Relaxed crystal structures

LiHgTaS4 (I-4), relaxed in r2SCAN+rVV10:
{"group": "I-4", "cell": {"a": 5.557, "c": 10.741}, "sites": [["Li", "2a", 0, 0, 0], ["Ta", "2b", 0, 0, 0.5], ["Hg", "2c", 0, 0.5, 0.25], ["S", "8g", 0.2128, 0.2599, 0.6221]]}

LiGaSiSe4 (I-4), relaxed in r2SCAN+rVV10:
{"group": "I-4", "cell": {"a": 5.714, "c": 10.149}, "sites": [["Li", "2a", 0, 0, 0], ["Si", "2b", 0, 0, 0.5], ["Ga", "2c", 0, 0.5, 0.25], ["Se", "8g", 0.2211, 0.238, 0.6307]]}

LiHgAsS4 (I-4), relaxed in r2SCAN+rVV10:
{"group": "I-4", "cell": {"a": 5.493, "c": 10.285}, "sites": [["Li", "2a", 0, 0, 0], ["As", "2b", 0, 0, 0.5], ["Hg", "2c", 0, 0.5, 0.25], ["S", "8g", 0.1914, 0.2574, 0.6255]]}

LiHgAsS4 (I-4), relaxed in r2SCAN+rVV10:
{"group": "I-4", "cell": {"a": 5.905, "c": 9.586}, "sites": [["Li", "2a", 0, 0, 0], ["Hg", "2b", 0, 0, 0.5], ["As", "2c", 0, 0.5, 0.25], ["S", "8g", 0.2834, 0.2361, 0.638]]}

NaHgAsS4 (I-4), relaxed in r2SCAN+rVV10:
{"group": "I-4", "cell": {"a": 6.172, "c": 8.599}, "sites": [["Na", "2a", 0, 0, 0], ["As", "2b", 0, 0, 0.5], ["Hg", "2c", 0, 0.5, 0.25], ["S", "8g", 0.1798, 0.2273, 0.6443]]}
